Relaxed surfaces of Cr2WO6 (Pbcn)

Miller indices refer to the conventional cell with roughly a = 4.5 Å, b = 16.5 Å, c = 4.9 Å. A slab's termination, or an adsorbate's site, needn't be the most stable one. Unless it was free, the lattice is the bulk crystal's, which may come from another functional.

A (130) slab with OH added as an adsorbate (Cr24HO73W12, net moment 1 μB), relaxed in r2SCAN+U with the first 36 atoms held:
110
Lattice="4.9789 0 0 0 21.3222 0 0 0 24.1829" pbc="T T F"
O 2.242 9.39 6.14
O 0.241 20.05 6.14
O 0.284 5.762 6.158
O 2.199 16.423 6.158
O 2.163 2.224 6.254
O 0.32 12.885 6.254
O 2.904 6.819 6.846
O 4.558 17.48 6.846
O 4.603 3.189 6.937
Cr 3.791 5.03 6.902
O 4.522 10.269 6.901
O 2.859 13.85 6.937
Cr 3.67 15.691 6.902
O 2.94 20.93 6.901
Cr 3.71 1.405 7.028
Cr 3.752 12.066 7.028
W 3.523 8.568 7.085
W 3.939 19.229 7.085
O 0.318 8.055 7.59
O 2.165 18.716 7.589
O 1.98 4.447 7.722
Cr 1.144 6.24 7.721
O 0.503 15.108 7.721
Cr 1.339 16.901 7.721
O 0.441 0.914 7.78
W 1.269 2.726 7.764
Cr 1.158 9.848 7.84
O 2.042 11.575 7.78
W 1.214 13.387 7.764
Cr 1.325 20.509 7.84
O 2.861 1.931 8.629
O 4.478 5.503 8.602
O 4.6 12.592 8.629
O 2.984 16.164 8.602
O 2.807 8.976 8.675
O 4.655 19.637 8.675
O 0.451 2.934 9.574
O 2.121 6.499 9.574
O 2.031 13.595 9.573
O 0.363 17.159 9.576
O 0.389 10.077 9.667
O 2.103 20.74 9.656
W 3.685 5.729 10.335
W 3.779 16.387 10.337
Cr 3.769 2.201 10.368
O 2.932 4.007 10.431
O 4.532 7.503 10.39
Cr 3.731 9.286 10.434
Cr 3.694 12.862 10.363
O 4.531 14.667 10.429
O 2.929 18.164 10.392
Cr 3.737 19.94 10.439
O 4.628 0.407 10.513
O 2.833 11.071 10.512
O 0.344 5.224 11.169
Cr 1.237 7.015 11.234
O 2.14 15.882 11.168
Cr 1.248 17.669 11.241
O 2.039 1.623 11.254
Cr 1.201 3.428 11.314
O 2.046 8.79 11.3
O 0.44 12.282 11.25
Cr 1.283 14.086 11.315
O 0.439 19.447 11.29
W 1.288 21.222 11.345
W 1.214 10.575 11.377
O 2.866 6.212 12.025
O 4.595 16.869 12.025
O 4.519 2.696 12.111
O 4.599 9.79 12.107
O 2.943 13.348 12.104
O 2.852 20.453 12.106
O 0.312 7.312 12.997
O 2.167 17.973 13.004
O 0.493 0.124 13.081
O 2.11 3.699 13.054
O 1.971 10.807 13.101
O 0.378 14.345 13.052
Cr 3.643 6.444 13.833
Cr 3.814 17.092 13.838
W 3.701 2.9 13.919
O 4.527 4.717 13.904
Cr 3.637 10.066 13.89
O 4.518 11.828 13.945
W 3.757 13.554 13.915
O 2.924 15.365 13.875
O 2.992 1.18 13.963
Cr 3.828 20.705 13.962
O 2.804 8.248 14.078
O 4.653 18.889 14.095
W 1.03 7.718 14.582
W 1.45 18.375 14.595
O 0.368 2.44 14.746
Cr 1.258 4.223 14.653
Cr 1.226 14.872 14.654
Cr 1.18 0.594 14.782
O 2.03 6.028 14.779
O 0.407 9.468 14.832
O 2.128 13.081 14.758
O 0.454 16.671 14.769
O 2.067 20.126 14.836
Cr 1.266 11.259 14.998
O 2.806 3.407 15.428
O 4.63 14.1 15.406
O 4.725 6.908 15.533
O 2.761 10.524 15.496
O 2.73 17.55 15.537
O 4.686 21.187 15.524
O 0.46 11.674 16.495
H 4.612 11.177 16.623

A (130) slab with O added as an adsorbate (Cr24O73W12, net moment 2 μB), relaxed in r2SCAN+U with the first 36 atoms held:
109
Lattice="4.9789 0 0 0 21.3222 0 0 0 24.1829" pbc="T T F"
O 2.242 9.39 6.14
O 0.241 20.05 6.14
O 0.284 5.762 6.158
O 2.199 16.423 6.158
O 2.163 2.224 6.254
O 0.32 12.885 6.254
O 2.904 6.819 6.846
O 4.558 17.48 6.846
O 4.603 3.189 6.937
Cr 3.791 5.03 6.902
O 4.522 10.269 6.901
O 2.859 13.85 6.937
Cr 3.67 15.691 6.902
O 2.94 20.93 6.901
Cr 3.71 1.405 7.028
Cr 3.752 12.066 7.028
W 3.523 8.568 7.085
W 3.939 19.229 7.085
O 0.318 8.055 7.59
O 2.165 18.716 7.589
O 1.98 4.447 7.722
Cr 1.144 6.24 7.721
O 0.503 15.108 7.721
Cr 1.339 16.901 7.721
O 0.441 0.914 7.78
W 1.269 2.726 7.764
Cr 1.158 9.848 7.84
O 2.042 11.575 7.78
W 1.214 13.387 7.764
Cr 1.325 20.509 7.84
O 2.861 1.931 8.629
O 4.478 5.503 8.602
O 4.6 12.592 8.629
O 2.984 16.164 8.602
O 2.807 8.976 8.675
O 4.655 19.637 8.675
O 0.451 2.937 9.575
O 2.12 6.498 9.579
O 2.031 13.596 9.575
O 0.362 17.158 9.573
O 0.38 10.079 9.657
O 2.093 20.736 9.659
W 3.684 5.724 10.336
W 3.774 16.396 10.335
Cr 3.766 2.194 10.359
O 2.929 4.006 10.433
O 4.532 7.502 10.395
Cr 3.724 9.279 10.441
Cr 3.692 12.867 10.368
O 4.529 14.67 10.432
O 2.93 18.165 10.389
Cr 3.728 19.956 10.428
O 4.629 0.412 10.487
O 2.833 11.069 10.514
O 2.045 1.626 11.25
O 0.343 5.219 11.173
Cr 1.236 7.007 11.244
O 2.138 15.886 11.171
Cr 1.244 17.68 11.23
Cr 1.203 3.419 11.312
O 2.044 8.786 11.293
W 1.194 10.563 11.343
O 0.444 12.286 11.254
Cr 1.28 14.094 11.313
O 0.437 19.448 11.29
W 1.262 21.237 11.385
O 2.868 6.206 12.029
O 4.594 16.878 12.027
O 4.513 2.68 12.114
O 4.609 9.793 12.107
O 2.943 13.363 12.113
O 2.863 20.462 12.106
O 0.315 7.311 13.008
O 2.169 17.99 12.995
O 0.483 0.136 13.06
O 2.114 3.681 13.056
O 1.989 10.788 13.082
O 0.372 14.366 13.054
Cr 3.648 6.43 13.841
Cr 3.816 17.12 13.832
W 3.709 2.891 13.911
O 4.539 4.695 13.891
W 3.76 13.569 13.919
O 2.935 15.391 13.908
Cr 3.831 20.747 13.891
O 2.918 1.173 13.986
Cr 3.633 10.049 13.961
O 4.467 11.847 13.966
O 2.81 8.225 14.099
O 4.651 18.928 14.084
W 1.032 7.718 14.597
W 1.449 18.399 14.577
O 0.371 2.396 14.748
Cr 1.267 4.208 14.655
O 2.112 13.111 14.746
Cr 1.223 14.896 14.651
O 2.028 6.006 14.769
O 0.416 9.467 14.834
Cr 1.301 11.262 14.78
O 0.455 16.707 14.775
O 2.053 20.163 14.823
Cr 1.264 0.642 15.128
O 2.833 3.428 15.412
O 4.656 14.078 15.426
O 4.734 6.889 15.54
O 2.773 10.529 15.523
O 2.734 17.599 15.532
O 4.726 21.226 15.468
O 1.913 0.98 16.485

A (130) slab with O2H added as an adsorbate (Cr24HO74W12, net moment 1 μB), relaxed in r2SCAN+U with the first 36 atoms held:
111
Lattice="4.9789 0 0 0 21.3222 0 0 0 24.1829" pbc="T T F"
O 2.242 9.39 6.14
O 0.241 20.05 6.14
O 0.284 5.762 6.158
O 2.199 16.423 6.158
O 2.163 2.224 6.254
O 0.32 12.885 6.254
O 2.904 6.819 6.846
O 4.558 17.48 6.846
O 4.603 3.189 6.937
Cr 3.791 5.03 6.902
O 4.522 10.269 6.901
O 2.859 13.85 6.937
Cr 3.67 15.691 6.902
O 2.94 20.93 6.901
Cr 3.71 1.405 7.028
Cr 3.752 12.066 7.028
W 3.523 8.568 7.085
W 3.939 19.229 7.085
O 0.318 8.055 7.59
O 2.165 18.716 7.589
O 1.98 4.447 7.722
Cr 1.144 6.24 7.721
O 0.503 15.108 7.721
Cr 1.339 16.901 7.721
O 0.441 0.914 7.78
W 1.269 2.726 7.764
Cr 1.158 9.848 7.84
O 2.042 11.575 7.78
W 1.214 13.387 7.764
Cr 1.325 20.509 7.84
O 2.861 1.931 8.629
O 4.478 5.503 8.602
O 4.6 12.592 8.629
O 2.984 16.164 8.602
O 2.807 8.976 8.675
O 4.655 19.637 8.675
O 0.452 2.934 9.574
O 2.121 6.499 9.575
O 2.032 13.596 9.572
O 0.363 17.16 9.577
O 0.389 10.077 9.666
O 2.103 20.74 9.656
W 3.685 5.731 10.337
W 3.778 16.387 10.337
Cr 3.77 2.202 10.368
O 2.933 4.007 10.431
O 4.533 7.503 10.39
Cr 3.732 9.287 10.434
Cr 3.694 12.86 10.363
O 4.531 14.667 10.428
O 2.929 18.164 10.392
Cr 3.737 19.94 10.44
O 4.629 0.407 10.513
O 2.834 11.071 10.512
O 0.345 5.224 11.17
Cr 1.238 7.015 11.237
O 2.139 15.882 11.168
Cr 1.247 17.669 11.242
O 2.039 1.623 11.254
Cr 1.202 3.429 11.314
O 2.048 8.79 11.299
O 0.441 12.284 11.251
Cr 1.282 14.085 11.312
O 0.439 19.447 11.292
W 1.289 21.223 11.344
W 1.212 10.572 11.377
O 2.867 6.211 12.026
O 4.593 16.869 12.027
O 4.52 2.696 12.111
O 4.603 9.791 12.105
O 2.943 13.351 12.104
O 2.853 20.452 12.107
O 0.313 7.314 13
O 2.168 17.972 13.006
O 0.494 0.124 13.082
O 2.111 3.698 13.055
O 1.97 10.804 13.099
O 0.374 14.349 13.05
Cr 3.644 6.445 13.838
Cr 3.814 17.092 13.84
W 3.703 2.902 13.919
O 4.529 4.716 13.903
Cr 3.636 10.062 13.908
W 3.76 13.551 13.909
O 2.925 15.366 13.885
O 2.993 1.18 13.964
O 4.5 11.832 13.952
Cr 3.828 20.708 13.963
O 2.805 8.243 14.08
O 4.652 18.889 14.099
W 1.029 7.725 14.587
Cr 1.223 14.874 14.649
W 1.449 18.378 14.595
O 0.37 2.44 14.747
Cr 1.261 4.226 14.654
O 2.122 13.08 14.741
Cr 1.182 0.597 14.78
O 2.031 6.028 14.781
O 0.408 9.47 14.831
O 0.452 16.671 14.774
O 2.068 20.127 14.837
Cr 1.283 11.269 14.966
O 2.808 3.407 15.429
O 4.634 14.09 15.413
O 4.728 6.903 15.535
O 2.761 10.513 15.492
O 2.725 17.552 15.544
O 4.688 21.187 15.526
O 0.523 11.646 16.541
O 1.227 12.518 17.375
H 0.514 12.783 17.98

A (130) slab with O2H added as an adsorbate (Cr24HO74W12, net moment 1 μB), relaxed in r2SCAN+U with the first 36 atoms held:
111
Lattice="4.9789 0 0 0 21.3222 0 0 0 24.1829" pbc="T T F"
O 2.242 9.39 6.14
O 0.241 20.05 6.14
O 0.284 5.762 6.158
O 2.199 16.423 6.158
O 2.163 2.224 6.254
O 0.32 12.885 6.254
O 2.904 6.819 6.846
O 4.558 17.48 6.846
O 4.603 3.189 6.937
Cr 3.791 5.03 6.902
O 4.522 10.269 6.901
O 2.859 13.85 6.937
Cr 3.67 15.691 6.902
O 2.94 20.93 6.901
Cr 3.71 1.405 7.028
Cr 3.752 12.066 7.028
W 3.523 8.568 7.085
W 3.939 19.229 7.085
O 0.318 8.055 7.59
O 2.165 18.716 7.589
O 1.98 4.447 7.722
Cr 1.144 6.24 7.721
O 0.503 15.108 7.721
Cr 1.339 16.901 7.721
O 0.441 0.914 7.78
W 1.269 2.726 7.764
Cr 1.158 9.848 7.84
O 2.042 11.575 7.78
W 1.214 13.387 7.764
Cr 1.325 20.509 7.84
O 2.861 1.931 8.629
O 4.478 5.503 8.602
O 4.6 12.592 8.629
O 2.984 16.164 8.602
O 2.807 8.976 8.675
O 4.655 19.637 8.675
O 0.452 2.934 9.574
O 2.12 6.499 9.575
O 2.031 13.596 9.572
O 0.362 17.16 9.577
O 0.389 10.078 9.666
O 2.103 20.74 9.656
W 3.685 5.73 10.336
W 3.778 16.388 10.337
Cr 3.77 2.202 10.368
O 2.932 4.007 10.431
O 4.533 7.504 10.39
Cr 3.731 9.286 10.434
Cr 3.694 12.861 10.36
O 4.53 14.667 10.428
O 2.928 18.164 10.393
Cr 3.737 19.941 10.44
O 4.629 0.406 10.513
O 2.834 11.072 10.512
O 0.344 5.224 11.171
Cr 1.237 7.015 11.238
O 0.44 12.285 11.249
O 2.138 15.882 11.167
Cr 1.246 17.669 11.242
O 2.038 1.622 11.254
Cr 1.202 3.429 11.315
O 2.047 8.791 11.299
Cr 1.28 14.086 11.311
O 0.438 19.447 11.291
W 1.289 21.222 11.345
W 1.213 10.573 11.377
O 2.867 6.211 12.025
O 4.592 16.869 12.027
O 4.519 2.695 12.111
O 4.601 9.791 12.104
O 2.941 13.351 12.101
O 2.852 20.452 12.106
O 0.313 7.316 13
O 0.371 14.349 13.049
O 2.166 17.971 13.006
O 0.494 0.123 13.082
O 2.111 3.698 13.055
O 1.968 10.807 13.099
Cr 3.644 6.445 13.835
Cr 3.811 17.089 13.84
W 3.703 2.902 13.92
O 4.528 4.715 13.903
Cr 3.639 10.06 13.901
O 4.501 11.831 13.943
W 3.757 13.545 13.902
O 2.921 15.364 13.879
O 2.993 1.179 13.964
Cr 3.828 20.707 13.963
O 2.805 8.243 14.075
O 4.651 18.887 14.098
W 1.029 7.724 14.588
Cr 1.222 14.873 14.647
W 1.448 18.376 14.595
O 0.37 2.439 14.746
Cr 1.26 4.225 14.654
O 2.122 13.079 14.732
Cr 1.181 0.596 14.781
O 2.031 6.028 14.78
O 0.407 9.471 14.834
O 0.451 16.67 14.775
O 2.067 20.125 14.837
Cr 1.287 11.265 14.982
O 2.807 3.405 15.429
O 4.625 14.094 15.414
O 4.726 6.904 15.533
O 2.761 10.509 15.487
O 2.725 17.549 15.542
O 4.688 21.185 15.526
O 0.489 11.655 16.528
O 1.099 12.645 17.317
H 0.32 13.185 17.526

A (130) slab with O2H added as an adsorbate (Cr24HO74W12, net moment 1 μB), relaxed in r2SCAN+U with the first 36 atoms held:
111
Lattice="4.9789 0 0 0 21.3222 0 0 0 24.1829" pbc="T T F"
O 2.242 9.39 6.14
O 0.241 20.05 6.14
O 0.284 5.762 6.158
O 2.199 16.423 6.158
O 2.163 2.224 6.254
O 0.32 12.885 6.254
O 2.904 6.819 6.846
O 4.558 17.48 6.846
O 4.603 3.189 6.937
Cr 3.791 5.03 6.902
O 4.522 10.269 6.901
O 2.859 13.85 6.937
Cr 3.67 15.691 6.902
O 2.94 20.93 6.901
Cr 3.71 1.405 7.028
Cr 3.752 12.066 7.028
W 3.523 8.568 7.085
W 3.939 19.229 7.085
O 0.318 8.055 7.59
O 2.165 18.716 7.589
O 1.98 4.447 7.722
Cr 1.144 6.24 7.721
O 0.503 15.108 7.721
Cr 1.339 16.901 7.721
O 0.441 0.914 7.78
W 1.269 2.726 7.764
Cr 1.158 9.848 7.84
O 2.042 11.575 7.78
W 1.214 13.387 7.764
Cr 1.325 20.509 7.84
O 2.861 1.931 8.629
O 4.478 5.503 8.602
O 4.6 12.592 8.629
O 2.984 16.164 8.602
O 2.807 8.976 8.675
O 4.655 19.637 8.675
O 0.452 2.934 9.574
O 2.121 6.499 9.575
O 2.032 13.596 9.573
O 0.363 17.159 9.577
O 0.389 10.078 9.666
O 2.104 20.74 9.656
W 3.685 5.73 10.336
W 3.778 16.388 10.337
Cr 3.77 2.202 10.368
O 2.933 4.007 10.43
O 4.533 7.504 10.39
Cr 3.731 9.286 10.433
Cr 3.695 12.86 10.361
O 4.531 14.666 10.429
O 2.929 18.164 10.392
Cr 3.737 19.941 10.44
O 4.629 0.406 10.513
O 2.833 11.071 10.511
O 0.345 5.224 11.17
Cr 1.237 7.014 11.236
O 2.139 15.882 11.168
Cr 1.248 17.669 11.242
O 2.039 1.623 11.254
Cr 1.203 3.429 11.314
O 2.046 8.79 11.297
O 0.44 12.284 11.251
Cr 1.281 14.086 11.313
O 0.439 19.447 11.291
W 1.29 21.222 11.344
W 1.213 10.572 11.378
O 2.866 6.21 12.025
O 4.594 16.869 12.026
O 4.52 2.695 12.11
O 4.601 9.791 12.105
O 2.945 13.352 12.106
O 2.853 20.452 12.106
O 0.314 7.312 13
O 2.168 17.972 13.005
O 0.495 0.124 13.082
O 2.111 3.697 13.055
O 1.967 10.802 13.101
O 0.372 14.349 13.051
Cr 3.645 6.443 13.836
Cr 3.814 17.092 13.839
W 3.703 2.902 13.919
O 4.53 4.715 13.902
Cr 3.639 10.057 13.901
O 4.5 11.831 13.95
W 3.757 13.546 13.908
O 2.926 15.365 13.885
O 2.994 1.179 13.964
Cr 3.83 20.708 13.962
O 2.805 8.242 14.075
O 4.655 18.888 14.098
W 1.029 7.72 14.587
Cr 1.223 14.875 14.648
W 1.452 18.378 14.595
O 0.37 2.439 14.746
Cr 1.261 4.224 14.654
O 2.123 13.08 14.741
Cr 1.183 0.597 14.781
O 2.032 6.027 14.781
O 0.407 9.467 14.833
O 0.453 16.672 14.774
O 2.07 20.127 14.837
Cr 1.285 11.259 14.992
O 2.808 3.405 15.428
O 4.629 14.099 15.419
O 4.725 6.9 15.531
O 2.755 10.499 15.488
O 2.728 17.551 15.542
O 4.69 21.186 15.525
O 0.47 11.634 16.527
O 1.053 12.646 17.308
H 0.282 13.228 17.414

A (130) slab with OH added as an adsorbate (Cr24HO73W12, net moment 1 μB), relaxed in r2SCAN+U with the first 36 atoms held:
110
Lattice="4.9789 0 0 0 21.3222 0 0 0 24.1829" pbc="T T F"
O 2.242 9.39 6.14
O 0.241 20.05 6.14
O 0.284 5.762 6.158
O 2.199 16.423 6.158
O 2.163 2.224 6.254
O 0.32 12.885 6.254
O 2.904 6.819 6.846
O 4.558 17.48 6.846
O 4.603 3.189 6.937
Cr 3.791 5.03 6.902
O 4.522 10.269 6.901
O 2.859 13.85 6.937
Cr 3.67 15.691 6.902
O 2.94 20.93 6.901
Cr 3.71 1.405 7.028
Cr 3.752 12.066 7.028
W 3.523 8.568 7.085
W 3.939 19.229 7.085
O 0.318 8.055 7.59
O 2.165 18.716 7.589
O 1.98 4.447 7.722
Cr 1.144 6.24 7.721
O 0.503 15.108 7.721
Cr 1.339 16.901 7.721
O 0.441 0.914 7.78
W 1.269 2.726 7.764
Cr 1.158 9.848 7.84
O 2.042 11.575 7.78
W 1.214 13.387 7.764
Cr 1.325 20.509 7.84
O 2.861 1.931 8.629
O 4.478 5.503 8.602
O 4.6 12.592 8.629
O 2.984 16.164 8.602
O 2.807 8.976 8.675
O 4.655 19.637 8.675
O 0.449 2.933 9.568
O 2.102 6.507 9.606
O 2.035 13.592 9.575
O 0.362 17.155 9.58
O 0.37 10.08 9.651
O 2.105 20.737 9.655
W 3.646 5.737 10.333
W 3.775 16.392 10.339
Cr 3.772 2.207 10.365
O 2.929 4.002 10.415
O 4.553 7.504 10.401
Cr 3.727 9.256 10.439
Cr 3.701 12.86 10.365
O 4.531 14.663 10.432
O 2.93 18.161 10.396
Cr 3.741 19.944 10.442
O 4.631 0.405 10.511
O 2.837 11.064 10.507
O 2.039 1.624 11.246
O 0.328 5.223 11.177
O 0.448 12.273 11.249
O 2.139 15.877 11.175
Cr 1.245 17.672 11.247
Cr 1.198 3.442 11.306
O 2.03 8.784 11.283
W 1.213 10.54 11.325
Cr 1.276 14.08 11.31
O 0.44 19.447 11.294
W 1.294 21.232 11.343
Cr 1.172 7.001 11.387
O 2.883 6.221 12.017
O 4.592 16.868 12.031
O 4.524 2.702 12.102
O 4.61 9.779 12.097
O 2.947 13.348 12.111
O 2.856 20.456 12.105
O 2.124 3.699 13.028
O 0.366 7.249 13.039
O 2.166 17.978 13.011
O 0.501 0.135 13.079
O 2.016 10.787 13.073
O 0.365 14.345 13.055
Cr 3.8 6.54 13.775
Cr 3.816 17.107 13.846
W 3.719 2.929 13.917
O 4.538 4.744 13.892
Cr 3.704 9.987 13.879
O 4.493 11.829 13.947
W 3.74 13.569 13.911
O 2.93 15.364 13.906
O 3.005 1.199 13.963
O 2.855 8.255 13.98
Cr 3.837 20.731 13.96
O 4.653 18.894 14.101
Cr 1.291 4.287 14.606
W 1.452 18.398 14.599
O 0.384 2.47 14.733
O 2.109 6.022 14.694
Cr 1.24 11.245 14.713
O 2.103 13.073 14.735
Cr 1.209 14.879 14.656
Cr 1.191 0.629 14.774
O 0.41 9.497 14.787
O 0.451 16.675 14.777
O 2.074 20.139 14.831
W 1.276 7.762 15.121
O 2.811 3.435 15.409
O 4.647 14.045 15.425
O 4.698 6.909 15.458
O 2.725 17.557 15.541
O 4.702 21.204 15.519
O 2.834 10.549 15.573
H 2.692 9.806 16.19
O 1.919 8.131 16.666

A (130) slab with O added as an adsorbate (Cr24O73W12, net moment 2 μB), relaxed in r2SCAN+U with the first 36 atoms held:
109
Lattice="4.9789 0 0 0 21.3222 0 0 0 24.1829" pbc="T T F"
O 2.242 9.39 6.14
O 0.241 20.05 6.14
O 0.284 5.762 6.158
O 2.199 16.423 6.158
O 2.163 2.224 6.254
O 0.32 12.885 6.254
O 2.904 6.819 6.846
O 4.558 17.48 6.846
O 4.603 3.189 6.937
Cr 3.791 5.03 6.902
O 4.522 10.269 6.901
O 2.859 13.85 6.937
Cr 3.67 15.691 6.902
O 2.94 20.93 6.901
Cr 3.71 1.405 7.028
Cr 3.752 12.066 7.028
W 3.523 8.568 7.085
W 3.939 19.229 7.085
O 0.318 8.055 7.59
O 2.165 18.716 7.589
O 1.98 4.447 7.722
Cr 1.144 6.24 7.721
O 0.503 15.108 7.721
Cr 1.339 16.901 7.721
O 0.441 0.914 7.78
W 1.269 2.726 7.764
Cr 1.158 9.848 7.84
O 2.042 11.575 7.78
W 1.214 13.387 7.764
Cr 1.325 20.509 7.84
O 2.861 1.931 8.629
O 4.478 5.503 8.602
O 4.6 12.592 8.629
O 2.984 16.164 8.602
O 2.807 8.976 8.675
O 4.655 19.637 8.675
O 0.45 2.933 9.568
O 2.102 6.507 9.603
O 2.033 13.592 9.573
O 0.363 17.155 9.581
O 0.358 10.077 9.654
O 2.106 20.736 9.655
W 3.646 5.736 10.329
W 3.776 16.391 10.339
Cr 3.774 2.205 10.365
O 2.931 4.002 10.414
O 4.554 7.507 10.404
Cr 3.695 12.857 10.363
O 4.528 14.662 10.43
O 2.93 18.161 10.397
Cr 3.742 19.943 10.443
O 4.633 0.404 10.511
Cr 3.715 9.261 10.453
O 2.823 11.062 10.506
O 2.042 1.624 11.246
O 0.328 5.223 11.174
O 0.445 12.274 11.248
O 2.139 15.877 11.174
Cr 1.246 17.671 11.248
Cr 1.2 3.441 11.305
O 2.016 8.782 11.284
W 1.192 10.54 11.325
Cr 1.277 14.083 11.307
O 0.442 19.447 11.295
W 1.296 21.231 11.343
Cr 1.169 7 11.386
O 2.884 6.229 12.012
O 4.593 16.867 12.031
O 4.528 2.7 12.099
O 4.59 9.798 12.123
O 2.943 13.348 12.105
O 2.858 20.457 12.106
O 2.133 3.701 13.022
O 0.384 7.252 13.027
O 2.17 17.976 13.011
O 0.504 0.136 13.08
O 2.014 10.768 13.065
O 0.373 14.346 13.051
Cr 3.81 6.536 13.772
Cr 3.82 17.102 13.848
W 3.728 2.929 13.916
O 4.548 4.747 13.878
O 4.488 11.817 13.91
W 3.752 13.556 13.9
O 2.938 15.358 13.909
O 3.011 1.202 13.967
O 2.893 8.286 13.962
Cr 3.639 9.969 13.975
Cr 3.84 20.729 13.962
O 4.656 18.892 14.104
Cr 1.302 4.3 14.594
W 1.456 18.395 14.6
O 0.395 2.478 14.731
O 2.111 6.044 14.659
Cr 1.254 11.242 14.701
O 2.116 13.065 14.732
Cr 1.218 14.872 14.654
Cr 1.196 0.629 14.774
O 0.389 9.501 14.801
O 0.458 16.669 14.775
O 2.076 20.138 14.83
W 1.261 7.772 15.141
O 2.82 3.451 15.402
O 2.872 10.524 15.414
O 4.658 14.023 15.416
O 4.696 6.901 15.46
O 2.729 17.556 15.542
O 4.706 21.208 15.518
O 1.9 8.027 16.687

A (130) slab with O added as an adsorbate (Cr24O73W12), relaxed in r2SCAN+U with the first 36 atoms held:
109
Lattice="4.9789 0 0 0 21.3222 0 0 0 24.1829" pbc="T T F"
O 2.242 9.39 6.14
O 0.241 20.05 6.14
O 0.284 5.762 6.158
O 2.199 16.423 6.158
O 2.163 2.224 6.254
O 0.32 12.885 6.254
O 2.904 6.819 6.846
O 4.558 17.48 6.846
O 4.603 3.189 6.937
Cr 3.791 5.03 6.902
O 4.522 10.269 6.901
O 2.859 13.85 6.937
Cr 3.67 15.691 6.902
O 2.94 20.93 6.901
Cr 3.71 1.405 7.028
Cr 3.752 12.066 7.028
W 3.523 8.568 7.085
W 3.939 19.229 7.085
O 0.318 8.055 7.59
O 2.165 18.716 7.589
O 1.98 4.447 7.722
Cr 1.144 6.24 7.721
O 0.503 15.108 7.721
Cr 1.339 16.901 7.721
O 0.441 0.914 7.78
W 1.269 2.726 7.764
Cr 1.158 9.848 7.84
O 2.042 11.575 7.78
W 1.214 13.387 7.764
Cr 1.325 20.509 7.84
O 2.861 1.931 8.629
O 4.478 5.503 8.602
O 4.6 12.592 8.629
O 2.984 16.164 8.602
O 2.807 8.976 8.675
O 4.655 19.637 8.675
O 0.451 2.933 9.567
O 2.101 6.507 9.6
O 2.034 13.592 9.576
O 0.361 17.154 9.582
O 0.367 10.081 9.65
O 2.105 20.736 9.655
W 3.64 5.737 10.334
W 3.773 16.392 10.34
Cr 3.773 2.207 10.366
O 2.929 4.002 10.413
O 4.552 7.506 10.396
Cr 3.724 9.253 10.442
Cr 3.701 12.861 10.365
O 4.531 14.663 10.433
O 2.928 18.16 10.398
Cr 3.741 19.944 10.442
O 4.631 0.404 10.51
O 2.835 11.065 10.509
O 2.04 1.624 11.246
O 0.325 5.223 11.174
O 2.137 15.874 11.176
Cr 1.243 17.671 11.249
Cr 1.198 3.443 11.307
O 2.028 8.786 11.285
W 1.209 10.539 11.316
O 0.446 12.274 11.251
Cr 1.277 14.079 11.309
O 0.44 19.446 11.296
W 1.294 21.234 11.342
Cr 1.165 7 11.389
O 2.878 6.228 12.012
O 4.589 16.865 12.034
O 4.526 2.702 12.1
O 4.612 9.782 12.099
O 2.948 13.344 12.112
O 2.855 20.456 12.106
O 2.125 3.703 13.028
O 0.361 7.26 13.025
O 2.163 17.978 13.012
O 0.502 0.135 13.079
O 2.017 10.793 13.069
O 0.356 14.339 13.055
Cr 3.799 6.554 13.779
Cr 3.809 17.1 13.85
W 3.723 2.939 13.918
O 4.54 4.75 13.889
Cr 3.711 9.995 13.876
W 3.749 13.559 13.912
O 2.916 15.355 13.907
O 3.009 1.204 13.964
O 2.855 8.276 13.998
O 4.504 11.831 13.999
Cr 3.837 20.735 13.96
O 4.648 18.891 14.104
Cr 1.293 4.297 14.606
W 1.448 18.401 14.599
O 0.387 2.474 14.731
O 2.109 6.033 14.689
Cr 1.345 11.198 14.749
O 2.078 13.056 14.713
Cr 1.2 14.877 14.656
Cr 1.193 0.635 14.772
O 0.411 9.537 14.812
O 0.449 16.671 14.772
O 2.074 20.139 14.828
W 1.291 7.774 15.156
O 2.812 3.44 15.408
O 4.694 6.931 15.443
O 4.626 14.063 15.429
O 2.722 10.579 15.495
O 2.716 17.552 15.54
O 4.707 21.206 15.516
O 1.878 8.045 16.719
